Relaxed structures from a DFT study of the aqueous equilibrium [Hf(OH)4(H2O)2] + CH3O3S⁻ + H⁺ ⇌ [Hf(CH3O3S)(OH)3(H2O)2] + H2O; ligand, in any protonation state: methanesulfonate

They can include metastable forms and fragments. Learned potentials proposed many of the starting structures.

A dissolved species (1 C, 10 H, 1 Hf, 8 O and 1 S atoms, singlet), relaxed in B3LYP-D4 in a continuum of water:
21
pbc="F F F"
Hf 0.835 -0.145 1.382
O -0.683 -0.684 -0.126
S -1.146 -0.2 -1.473
C -2.471 -1.274 -1.914
O -1.665 1.163 -1.36
O -0.073 -0.352 -2.454
H -2.842 -0.955 -2.897
H -2.082 -2.3 -1.959
H -3.256 -1.183 -1.152
O -0.489 -0.257 2.871
O -0.005 1.924 0.756
O 2.312 0.921 2.198
O 1.566 -1.993 1.57
O 2.013 0.069 -0.612
H -0.745 0.43 3.501
H 2.265 -2.408 1.047
H 0.635 2.629 0.564
H 2.564 0.859 -0.733
H 2.407 1.882 2.213
H 1.522 -0.065 -1.452
H -0.665 1.939 0.028

A dissolved species (1 C, 12 H, 1 Hf, 9 O and 1 S atoms, singlet), relaxed in B3LYP-D4 in a continuum of water:
24
pbc="F F F"
Hf -0.549 1.021 -0.578
O 0.426 -0.971 -0.048
S 0.206 -2.04 0.977
C 1.562 -3.151 0.772
O -1.032 -2.767 0.726
O 0.29 -1.467 2.328
H 1.525 -3.556 -0.247
H 1.452 -3.954 1.513
H 2.494 -2.595 0.937
O -0.35 1.12 1.739
O 1.754 1.368 -0.294
O -0.364 3.036 -0.321
O 0.036 0.513 -2.451
O -2.262 1.949 -1.873
O -2.255 0.012 -0.133
H -0.093 0.272 2.175
H 0.271 1.793 2.062
H 2.225 0.647 0.157
H 1.984 2.181 0.184
H -1.139 3.61 -0.388
H 0.86 0.023 -2.581
H -1.972 2.556 -2.573
H -2.827 1.288 -2.307
H -2.241 -0.887 0.225

A dissolved species (1 C, 8 H, 1 Hf, 7 O and 1 S atoms, singlet), relaxed in B3LYP-D4 in a continuum of water:
18
pbc="F F F"
Hf -0.33 -1.361 -0.356
O 1.067 0.39 -1.047
S 0.047 1.485 -1.019
C 0.528 2.651 0.207
O -1.18 0.775 -0.521
O -0.135 2.174 -2.273
H 0.664 2.12 1.157
H 1.467 3.115 -0.125
H -0.269 3.403 0.283
O -1.993 -2.127 0.413
O 1.176 -2.596 0.052
O -0.677 -1.851 -2.247
O 0.182 -0.441 1.703
H -2.229 -2.203 1.348
H 1.629 -2.713 0.899
H -0.096 -1.851 -3.018
H 0.659 -0.993 2.343
H -0.511 0.024 2.202

A dissolved species (1 C, 10 H, 1 Hf, 8 O and 1 S atoms, singlet), relaxed in B3LYP-D4 in a continuum of water:
21
pbc="F F F"
Hf -0.975 0.871 -0.95
O -0.329 -0.113 0.918
S 0.826 -0.951 1.395
C 0.477 -1.294 3.087
O 2.066 -0.179 1.321
O 0.863 -2.213 0.659
H 1.299 -1.912 3.474
H 0.419 -0.341 3.627
H -0.475 -1.837 3.139
O -2.828 0.123 -0.922
O -0.852 1.468 -2.85
O 1.298 1.315 -0.919
O -1.374 2.576 0.008
O -0.239 -1.199 -1.713
H -3.101 -0.739 -1.265
H -0.083 1.851 -3.293
H 1.83 0.936 -0.185
H 0.179 -1.797 -1.055
H -1.134 3.477 -0.243
H 0.332 -1.205 -2.498
H 1.802 1.163 -1.735

A dissolved species with 12 outer waters (1 C, 34 H, 1 Hf, 20 O and 1 S atoms, singlet), relaxed in B3LYP-D4 in a continuum of water:
57
pbc="F F F"
Hf -1.536 0.496 -0.499
O -1.006 -0.062 1.555
S -0.414 -1.058 2.502
C -1.729 -1.515 3.581
O 0.643 -0.445 3.293
O 0.007 -2.257 1.765
H -1.336 -2.251 4.294
H -2.073 -0.611 4.1
H -2.536 -1.947 2.976
O -3.499 0.057 -0.394
O -1.475 0.92 -2.467
O 0.722 0.662 -0.676
O -1.687 2.382 0.276
O -1.142 -1.705 -0.712
H -3.899 -0.759 -0.727
H -0.717 1.434 -2.807
H 1.269 0.862 0.14
H -0.668 -2.143 0.027
H -2.136 3.069 -0.24
H -0.834 -2.12 -1.57
H 0.98 1.315 -1.388
O -2.525 2.456 2.891
H -2.876 3.342 3.065
H -2.199 2.49 1.956
O 2.146 1.186 1.513
H 1.677 0.725 2.238
H 2.987 0.672 1.4
O 1.393 4.641 -1.315
H 1.138 4.306 -0.414
H 0.762 5.35 -1.511
O -4.506 0.557 2.185
H -3.866 1.223 2.518
H -4.18 0.358 1.279
O 2.004 -1.547 -1.918
H 1.286 -2.02 -2.388
H 1.553 -0.771 -1.522
O 1.057 2.348 -2.695
H 1.813 2.214 -3.286
H 1.188 3.242 -2.278
O 4.253 -0.515 1.251
H 3.692 -1.293 1.002
H 4.836 -0.372 0.49
O -1.834 -0.937 -4.403
H -1.74 -0.216 -3.724
H -1.462 -0.571 -5.219
O 0.673 3.585 1.085
H -0.171 3.138 0.832
H 1.29 2.849 1.269
O 2.565 -2.57 0.544
H 2.357 -2.288 -0.385
H 1.721 -2.464 1.028
O -0.316 -2.672 -3.033
H -0.853 -2.11 -3.656
H -0.53 -3.595 -3.237
O 3.55 -5.143 0.695
H 3.019 -5.686 0.093
H 3.166 -4.236 0.617

A dissolved species with 12 outer waters (1 C, 34 H, 1 Hf, 20 O and 1 S atoms, singlet), relaxed in B3LYP-D4 in a continuum of water:
57
pbc="F F F"
Hf -0.661 -0.903 -0.793
O 0.537 -0.985 1.048
S 1.083 -1.884 2.113
C -0.171 -1.954 3.351
O 2.276 -1.293 2.706
O 1.282 -3.236 1.589
H 0.189 -2.612 4.154
H -0.342 -0.937 3.726
H -1.083 -2.361 2.895
O -2.359 -1.473 0.098
O -1.321 -1.06 -2.698
O 1.377 -0.59 -1.711
O -0.873 1.101 -0.522
O 0.002 -3.071 -0.845
H -2.681 -2.374 0.231
H -0.78 -0.753 -3.442
H 2.061 -0.113 -1.156
H 0.483 -3.375 -0.044
H -0.889 1.653 -1.34
H -0.719 -3.743 -1.042
H 1.306 -0.088 -2.569
O 3.116 0.739 -0.187
H 2.476 1.332 0.295
H 3.671 1.333 -0.713
O 0.859 0.752 -3.968
H 0.291 1.496 -3.652
H 1.566 1.16 -4.49
O -0.905 2.546 -2.89
H -0.805 3.512 -2.679
H -1.768 2.465 -3.323
O -0.726 5.148 -2.183
H -1.067 5.138 -1.255
H 0.187 5.466 -2.111
O 3.877 -2.96 4.291
H 4.553 -3.364 3.725
H 3.387 -2.348 3.701
O 1.93 -4.819 4.994
H 1.848 -4.768 5.957
H 2.637 -4.17 4.77
O -2.505 2.516 1.068
H -1.941 1.93 0.492
H -3.418 2.331 0.802
O -3.118 -3 -3.21
H -3.047 -3.268 -4.139
H -2.462 -2.258 -3.099
O -1.937 -4.744 -1.499
H -2.553 -4.926 -0.773
H -2.441 -4.169 -2.134
O 1.177 2.124 1.061
H 1.161 3.107 1.001
H 0.422 1.806 0.51
O 1.062 4.903 1
H 0.099 5.016 0.814
H 1.51 5.279 0.227
O -1.625 4.985 0.409
H -2.213 5.66 0.781
H -2.014 4.103 0.662
